Relaxed surfaces of Sc3Te4 (R3m)

Miller indices refer to the conventional cell with roughly a = 4.2 Å, c = 42.1 Å. A slab's termination, or an adsorbate's site, needn't be the most stable one. Unless it was free, the lattice is the bulk crystal's, which may come from another functional.

A (0001) slab (3 Sc and 4 Te atoms), relaxed in RPBE with the first 3 atoms held:
7
Lattice="4.1221 0 0 -2.0611 3.5699 0 0 0 25.2597" pbc="T T F"
Te 0 2.38 10.889
Sc 2.061 1.19 12.627
Te 0 0 14.372
Te 0 0 7.365
Sc 2.061 1.19 8.922
Sc 0 2.38 16.318
Te 2.061 1.19 17.903

A (0001) slab with H added as an adsorbate (1 H, 9 Sc and 12 Te atoms), relaxed in RPBE with the first 15 atoms held:
22
Lattice="0 7.1397 0 -6.1832 3.5699 0 0 0 25.2597" pbc="T T F"
Te 0 0 6.115
Te -2.061 3.57 6.115
Te -4.122 7.14 6.115
Sc -2.061 1.19 7.672
Sc -4.122 4.76 7.672
Sc 0 4.76 7.672
Te -4.122 2.38 9.639
Te 0 2.38 9.639
Te -2.061 5.95 9.639
Sc -2.061 1.19 11.377
Sc -4.122 4.76 11.377
Sc 0 4.76 11.377
Te 0 0 13.122
Te -2.061 3.57 13.122
Te -4.122 7.14 13.122
Sc -4.05 2.362 14.985
Sc 0 2.361 14.952
Sc -2.133 5.932 14.985
Te -4.14 4.738 16.63
Te -2.043 8.308 16.63
Te 0 4.975 16.78
H 0 3.196 16.888

A (0001) slab with H added as an adsorbate (1 H, 9 Sc and 12 Te atoms), relaxed in RPBE with the first 15 atoms held:
22
Lattice="0 7.1397 0 -6.1832 3.5699 0 0 0 25.2597" pbc="T T F"
Te -2.061 1.19 6.107
Te -4.122 4.76 6.107
Te 0 4.76 6.107
Sc -4.122 2.38 7.691
Sc 0 2.38 7.691
Sc -2.061 5.95 7.691
Te 0 0 9.638
Te -2.061 3.57 9.638
Te -4.122 7.14 9.638
Sc -2.061 1.19 11.383
Sc -4.122 4.76 11.383
Sc 0 4.76 11.383
Te -4.122 2.38 13.12
Te 0 2.38 13.12
Te -2.061 5.95 13.12
Sc -4.089 4.743 15.019
Sc -0.012 4.803 15.046
Sc -2.095 8.31 15.049
Te -0.003 0.019 16.63
Te -4.145 7.134 16.623
Te -1.896 3.472 16.828
H -3.506 4.333 16.897

A (0001) slab with H added as an adsorbate (1 H, 9 Sc and 12 Te atoms), relaxed in RPBE with the first 15 atoms held:
22
Lattice="0 7.1397 0 -6.1832 3.5699 0 0 0 25.2597" pbc="T T F"
Te 0 0 6.115
Te -2.061 3.57 6.115
Te -4.122 7.14 6.115
Sc -2.061 1.19 7.672
Sc -4.122 4.76 7.672
Sc 0 4.76 7.672
Te -4.122 2.38 9.639
Te 0 2.38 9.639
Te -2.061 5.95 9.639
Sc -2.061 1.19 11.377
Sc -4.122 4.76 11.377
Sc 0 4.76 11.377
Te 0 0 13.122
Te -2.061 3.57 13.122
Te -4.122 7.14 13.122
Sc -4.079 2.375 14.996
Sc 0 2.44 14.965
Sc -2.105 5.945 14.996
Te 0 4.781 16.613
H 0 1.405 16.705
Te -4.123 4.715 16.709
Te -2.061 8.285 16.709

A (0001) slab with H added as an adsorbate (1 H, 9 Sc and 12 Te atoms), relaxed in RPBE with the first 15 atoms held:
22
Lattice="0 7.1397 0 -6.1832 3.5699 0 0 0 25.2597" pbc="T T F"
Te -2.061 1.19 6.107
Te -4.122 4.76 6.107
Te 0 4.76 6.107
Sc -4.122 2.38 7.691
Sc 0 2.38 7.691
Sc -2.061 5.95 7.691
Te 0 0 9.638
Te -2.061 3.57 9.638
Te -4.122 7.14 9.638
Sc -2.061 1.19 11.383
Sc -4.122 4.76 11.383
Sc 0 4.76 11.383
Te -4.122 2.38 13.12
Te 0 2.38 13.12
Te -2.061 5.95 13.12
Sc -4.121 4.759 15.028
Sc -2.092 8.287 15.07
Sc -6.162 8.378 15.07
Te -2.057 3.568 16.602
Te -0.059 7.144 16.741
Te -4.155 7.189 16.741
H -4.842 5.175 16.798

A (0001) slab with H added as an adsorbate (1 H, 9 Sc and 12 Te atoms), relaxed in RPBE with the first 15 atoms held:
22
Lattice="0 7.1397 0 -6.1832 3.5699 0 0 0 25.2597" pbc="T T F"
Te 0 0 6.115
Te -2.061 3.57 6.115
Te -4.122 7.14 6.115
Sc -2.061 1.19 7.672
Sc -4.122 4.76 7.672
Sc 0 4.76 7.672
Te -4.122 2.38 9.639
Te 0 2.38 9.639
Te -2.061 5.95 9.639
Sc -2.061 1.19 11.377
Sc -4.122 4.76 11.377
Sc 0 4.76 11.377
Te 0 0 13.122
Te -2.061 3.57 13.122
Te -4.122 7.14 13.122
Sc -0.005 2.043 15.408
Sc -4.422 2.553 15.408
Sc -1.772 6.122 15.408
H -0.007 0.004 15.797
Te -2.295 1.325 16.89
Te -0.006 4.5 16.894
Te -3.9 4.895 16.894

A (0001) slab with OH added as an adsorbate (1 H, 1 O, 9 Sc and 12 Te atoms), relaxed in RPBE with the first 15 atoms held:
23
Lattice="0 7.1397 0 -6.1832 3.5699 0 0 0 25.2597" pbc="T T F"
Te 0 0 6.115
Te -2.061 3.57 6.115
Te -4.122 7.14 6.115
Sc -2.061 1.19 7.672
Sc -4.122 4.76 7.672
Sc 0 4.76 7.672
Te -4.122 2.38 9.639
Te 0 2.38 9.639
Te -2.061 5.95 9.639
Sc -2.061 1.19 11.377
Sc -4.122 4.76 11.377
Sc 0 4.76 11.377
Te 0 0 13.122
Te -2.061 3.57 13.122
Te -4.122 7.14 13.122
Sc 0 2.125 15.436
Sc -4.376 2.57 15.447
Sc -1.807 6.139 15.447
O 0 0.043 16.055
H 0 0.049 17.033
Te -2.408 1.431 16.968
Te 0 4.396 16.96
Te -3.775 5.001 16.968

A (0001) slab with OH added as an adsorbate (1 H, 1 O, 9 Sc and 12 Te atoms), relaxed in RPBE with the first 15 atoms held:
23
Lattice="0 7.1397 0 -6.1832 3.5699 0 0 0 25.2597" pbc="T T F"
Te -2.061 1.19 6.107
Te -4.122 4.76 6.107
Te 0 4.76 6.107
Sc -4.122 2.38 7.691
Sc 0 2.38 7.691
Sc -2.061 5.95 7.691
Te 0 0 9.638
Te -2.061 3.57 9.638
Te -4.122 7.14 9.638
Sc -2.061 1.19 11.383
Sc -4.122 4.76 11.383
Sc 0 4.76 11.383
Te -4.122 2.38 13.12
Te 0 2.38 13.12
Te -2.061 5.95 13.12
Sc -2.316 1.337 15.424
Sc -4.12 4.466 15.427
Sc -5.929 8.474 15.427
O -4.121 2.379 16.045
Te -0.348 0.201 16.936
Te -1.711 3.769 16.942
Te -4.119 6.736 16.942
H -4.121 2.379 17.023

A (0001) slab with OH added as an adsorbate (1 H, 1 O, 9 Sc and 12 Te atoms), relaxed in RPBE with the first 15 atoms held:
23
Lattice="0 7.1397 0 -6.1832 3.5699 0 0 0 25.2597" pbc="T T F"
Te 0 0 6.115
Te -2.061 3.57 6.115
Te -4.122 7.14 6.115
Sc -2.061 1.19 7.672
Sc -4.122 4.76 7.672
Sc 0 4.76 7.672
Te -4.122 2.38 9.639
Te 0 2.38 9.639
Te -2.061 5.95 9.639
Sc -2.061 1.19 11.377
Sc -4.122 4.76 11.377
Sc 0 4.76 11.377
Te 0 0 13.122
Te -2.061 3.57 13.122
Te -4.122 7.14 13.122
Sc -2.062 5.947 15.045
Sc -4.121 9.517 15.045
Te -3.923 4.641 16.717
Te 0 4.982 16.713
Te -2.26 8.211 16.717
Sc 0 2.376 17.816
O 0 2.365 19.667
H 0 2.425 20.628

A (0001) slab (9 Sc and 12 Te atoms), relaxed in RPBE with the first 15 atoms held:
21
Lattice="0 7.1397 0 -6.1832 3.5699 0 0 0 25.2597" pbc="T T F"
Te -2.061 1.19 6.107
Te -4.122 4.76 6.107
Te 0 4.76 6.107
Sc -4.122 2.38 7.691
Sc 0 2.38 7.691
Sc -2.061 5.95 7.691
Te 0 0 9.638
Te -2.061 3.57 9.638
Te -4.122 7.14 9.638
Sc -2.061 1.19 11.383
Sc -4.122 4.76 11.383
Sc 0 4.76 11.383
Te -4.122 2.38 13.12
Te 0 2.38 13.12
Te -2.061 5.95 13.12
Sc -2.062 1.19 15.087
Sc -4.122 4.758 15.087
Sc -6.182 8.33 15.088
Te 0 0 16.643
Te -2.061 3.57 16.643
Te -4.122 7.139 16.642

A (0001) slab with N added as an adsorbate (1 N, 9 Sc and 12 Te atoms), relaxed in RPBE with the first 15 atoms held:
22
Lattice="0 7.1397 0 -6.1832 3.5699 0 0 0 25.2597" pbc="T T F"
Te -2.061 1.19 6.107
Te -4.122 4.76 6.107
Te 0 4.76 6.107
Sc -4.122 2.38 7.691
Sc 0 2.38 7.691
Sc -2.061 5.95 7.691
Te 0 0 9.638
Te -2.061 3.57 9.638
Te -4.122 7.14 9.638
Sc -2.061 1.19 11.383
Sc -4.122 4.76 11.383
Sc 0 4.76 11.383
Te -4.122 2.38 13.12
Te 0 2.38 13.12
Te -2.061 5.95 13.12
Sc -1.799 1.039 15.347
Sc -4.384 4.609 15.347
Sc 0 5.062 15.347
N 0 0 15.446
Te -2.061 3.57 16.659
Te -4.122 7.14 16.659
Te 0 0 17.59
